Relaxed surfaces of Zr3Sn4Sb2 (C2)

Miller indices refer to the conventional cell with roughly a = 5.6 Å, b = 9.6 Å, c = 7.7 Å, beta = 90.3°. A slab's termination, or an adsorbate's site, needn't be the most stable one. Unless it was free, the lattice is the bulk crystal's, which may come from another functional.

A (001) slab (4 Sb, 8 Sn and 6 Zr atoms), relaxed in RPBE with the first 9 atoms held:
18
Lattice="5.6278 0 0 -2.8139 4.8856 0 0 0 27.8958" pbc="T T F"
Sb 1.418 1.022 6.049
Sn 1.612 3.992 6.084
Zr 4.272 2.314 6.475
Sb 4.201 0.681 8.838
Sn -1.414 4.043 8.798
Zr 1.381 2.347 8.861
Zr 0 0.014 11.421
Sn 2.814 1.657 11.421
Sn 0 3.237 11.421
Sb 1.391 0.728 14.002
Zr 4.258 2.367 14.043
Sn 1.417 4.006 13.99
Zr 1.249 2.348 16.495
Sb 4.061 0.772 16.622
Sn -1.465 3.972 16.659
Zr -0.05 0.129 18.983
Sn 2.638 1.821 19.299
Sn -0.027 3.254 19.355

A (001) slab with H added as an adsorbate (1 H, 12 Sb, 24 Sn and 18 Zr atoms), relaxed in RPBE with the first 27 atoms held:
55
Lattice="-8.4418 4.8856 0 -8.4418 -4.8856 0 0 0 27.8958" pbc="T T F"
Sn -11.419 -3.061 6.106
Sn -5.792 -3.061 6.106
Sn -8.456 -1.622 6.054
Sn -2.828 -1.622 6.054
Sn -8.606 1.825 6.106
Sn -5.642 3.263 6.054
Zr -8.48 -4.75 6.42
Zr -11.293 0.136 6.42
Zr -5.666 0.136 6.42
Sn -9.898 -0.911 8.751
Sn -4.27 -0.911 8.751
Sb -12.809 0.771 8.785
Sb -7.181 0.771 8.785
Sb -1.553 0.771 8.785
Sn -7.084 3.975 8.751
Zr -7.178 -2.533 8.908
Zr -9.992 2.352 8.908
Zr -4.365 2.352 8.908
Zr -9.82 -2.523 11.366
Sn -12.645 -0.894 11.421
Sn -7.017 -0.894 11.421
Sb -15.472 0.741 11.406
Sb -9.845 0.741 11.406
Sb -4.217 0.741 11.406
Zr -12.634 2.363 11.366
Zr -7.006 2.363 11.366
Sn -9.831 3.992 11.421
Zr -8.444 -4.868 13.975
Sn -11.243 -3.213 14.003
Sn -5.624 -3.208 13.994
Sn -8.461 -1.649 14.002
Sn -2.859 -1.623 14.019
Zr -11.258 0.036 13.986
Zr -5.618 0.022 13.964
Sn -8.429 1.673 13.973
Sn -5.638 3.245 13.988
Sb -7.011 0.7 16.532
Zr -9.859 2.347 16.513
Zr -7.078 -2.555 16.583
Sn -9.865 -0.832 16.594
Sb -12.711 0.708 16.569
Sb -1.438 0.696 16.588
Zr -4.24 2.393 16.559
Sn -7.044 4.034 16.572
Sn -4.224 -0.791 16.674
Zr -9.664 -2.512 18.932
Zr -7.018 2.311 18.912
Zr -12.526 2.298 18.981
Sb -7.15 -4.131 19.3
Sn -6.923 -0.889 19.274
Sb -9.763 0.869 19.257
Sn -9.818 3.898 19.27
Sn -12.679 -0.639 19.489
Sb -4.13 1.418 19.468
H -5.348 -1.69 20.249

A (001) slab with H added as an adsorbate (1 H, 12 Sb, 24 Sn and 18 Zr atoms), relaxed in RPBE with the first 27 atoms held:
55
Lattice="-8.4418 4.8856 0 -8.4418 -4.8856 0 0 0 27.8958" pbc="T T F"
Sn -11.419 -3.061 6.106
Sn -5.792 -3.061 6.106
Sn -8.456 -1.622 6.054
Sn -2.828 -1.622 6.054
Sn -8.606 1.825 6.106
Sn -5.642 3.263 6.054
Zr -8.48 -4.75 6.42
Zr -11.293 0.136 6.42
Zr -5.666 0.136 6.42
Sn -9.898 -0.911 8.751
Sn -4.27 -0.911 8.751
Sb -12.809 0.771 8.785
Sb -7.181 0.771 8.785
Sb -1.553 0.771 8.785
Sn -7.084 3.975 8.751
Zr -7.178 -2.533 8.908
Zr -9.992 2.352 8.908
Zr -4.365 2.352 8.908
Zr -9.82 -2.523 11.366
Sn -12.645 -0.894 11.421
Sn -7.017 -0.894 11.421
Sb -15.472 0.741 11.406
Sb -9.845 0.741 11.406
Sb -4.217 0.741 11.406
Zr -12.634 2.363 11.366
Zr -7.006 2.363 11.366
Sn -9.831 3.992 11.421
Zr -8.446 -4.862 13.974
Sn -11.238 -3.209 13.984
Sn -5.614 -3.216 14.01
Sn -8.467 -1.636 14.032
Zr -11.253 0.02 13.966
Zr -5.622 0.032 13.975
Sn -8.436 1.669 13.988
Sn -11.274 3.242 13.992
Sn -5.654 3.249 13.977
Zr -9.862 2.398 16.545
Zr -4.274 2.353 16.517
Zr -7.035 -2.534 16.611
Sn -4.229 -0.823 16.585
Sb -12.658 0.69 16.576
Sb -7.071 0.688 16.558
Sb -1.395 0.722 16.561
Sn -7.044 4.04 16.579
Sn -9.873 -0.794 16.669
Zr -4.318 -2.5 18.923
Zr -6.973 2.324 18.919
Zr -9.882 -2.579 18.99
Sn -12.553 -0.986 19.27
Sn -7.029 -0.889 19.321
Sb -15.275 0.775 19.311
Sb -4.251 0.868 19.28
Sb -9.902 1.418 19.443
Sn -1.181 -0.635 19.461
H -8.657 -1.686 20.285

A (001) slab (12 Sb, 24 Sn and 18 Zr atoms), relaxed in RPBE with the first 27 atoms held:
54
Lattice="-8.4418 4.8856 0 -8.4418 -4.8856 0 0 0 27.8958" pbc="T T F"
Sb -7.024 -3.863 6.049
Sb -9.838 1.022 6.049
Sb -4.21 1.022 6.049
Sn -12.457 -0.893 6.084
Sn -6.83 -0.893 6.084
Sn -9.644 3.992 6.084
Zr -9.797 -2.571 6.475
Zr -12.611 2.314 6.475
Zr -6.983 2.314 6.475
Sn -9.856 -0.842 8.798
Sn -4.228 -0.842 8.798
Sb -12.682 0.681 8.838
Sb -7.054 0.681 8.838
Sb -1.426 0.681 8.838
Sn -7.042 4.043 8.798
Zr -7.06 -2.539 8.861
Zr -9.874 2.347 8.861
Zr -4.246 2.347 8.861
Zr -8.442 -4.872 11.421
Sn -11.256 -3.228 11.421
Sn -5.628 -3.228 11.421
Sn -8.442 -1.649 11.421
Zr -11.256 0.014 11.421
Zr -5.628 0.014 11.421
Sn -8.442 1.657 11.421
Sn -11.256 3.237 11.421
Sn -5.628 3.237 11.421
Zr -9.81 -2.526 14.041
Sn -12.633 -0.903 13.968
Sn -7.022 -0.89 14.019
Sb -15.483 0.718 14.001
Sb -9.851 0.706 14.032
Sb -4.227 0.714 13.989
Zr -12.622 2.349 14.029
Zr -6.979 2.345 14.038
Sn -9.821 3.977 13.996
Zr -7.141 -2.565 16.513
Zr -4.352 2.343 16.461
Zr -9.993 2.358 16.543
Sn -4.296 -0.93 16.61
Sb -12.777 0.721 16.574
Sb -1.561 0.763 16.596
Sn -9.835 -0.934 16.729
Sb -7.185 0.785 16.652
Sn -7.068 3.957 16.652
Zr -8.536 -4.811 18.961
Zr -5.662 0.01 18.979
Zr -11.357 0.123 19.004
Sn -11.258 -2.909 19.268
Sn -14.098 1.435 19.311
Sn -3.028 -1.389 19.417
Sn -5.826 3.001 19.353
Sn -8.134 -1.765 19.455
Sn -8.965 1.916 19.497

A (001) slab (12 Sb, 24 Sn and 18 Zr atoms), relaxed in RPBE with the first 27 atoms held:
54
Lattice="-8.4418 4.8856 0 -8.4418 -4.8856 0 0 0 27.8958" pbc="T T F"
Sn -11.419 -3.061 6.106
Sn -5.792 -3.061 6.106
Sn -8.456 -1.622 6.054
Sn -2.828 -1.622 6.054
Sn -8.606 1.825 6.106
Sn -5.642 3.263 6.054
Zr -8.48 -4.75 6.42
Zr -11.293 0.136 6.42
Zr -5.666 0.136 6.42
Sn -9.898 -0.911 8.751
Sn -4.27 -0.911 8.751
Sb -12.809 0.771 8.785
Sb -7.181 0.771 8.785
Sb -1.553 0.771 8.785
Sn -7.084 3.975 8.751
Zr -7.178 -2.533 8.908
Zr -9.992 2.352 8.908
Zr -4.365 2.352 8.908
Zr -9.82 -2.523 11.366
Sn -12.645 -0.894 11.421
Sn -7.017 -0.894 11.421
Sb -15.472 0.741 11.406
Sb -9.845 0.741 11.406
Sb -4.217 0.741 11.406
Zr -12.634 2.363 11.366
Zr -7.006 2.363 11.366
Sn -9.831 3.992 11.421
Zr -8.436 -4.851 13.983
Sn -11.239 -3.232 14.015
Sn -5.617 -3.217 13.977
Sn -8.459 -1.652 13.962
Sn -2.848 -1.629 14.024
Zr -11.264 0.035 13.962
Zr -5.627 0.013 13.974
Sn -8.431 1.693 13.988
Sn -5.654 3.247 14.022
Zr -7.102 -2.544 16.511
Sn -9.876 -0.849 16.492
Sb -12.695 0.718 16.549
Sb -7.035 0.688 16.542
Sb -1.422 0.65 16.637
Zr -9.873 2.34 16.57
Zr -4.223 2.367 16.566
Sn -4.232 -0.812 16.669
Sn -7.039 4.064 16.664
Zr -9.787 -2.397 18.871
Zr -6.969 2.244 18.953
Zr -12.558 2.266 18.974
Sn -6.602 -0.809 19.267
Sn -12.837 -0.728 19.332
Sb -9.783 0.699 19.273
Sb -7.146 -3.7 19.383
Sn -9.74 3.688 19.43
Sb -4.033 1.297 19.477
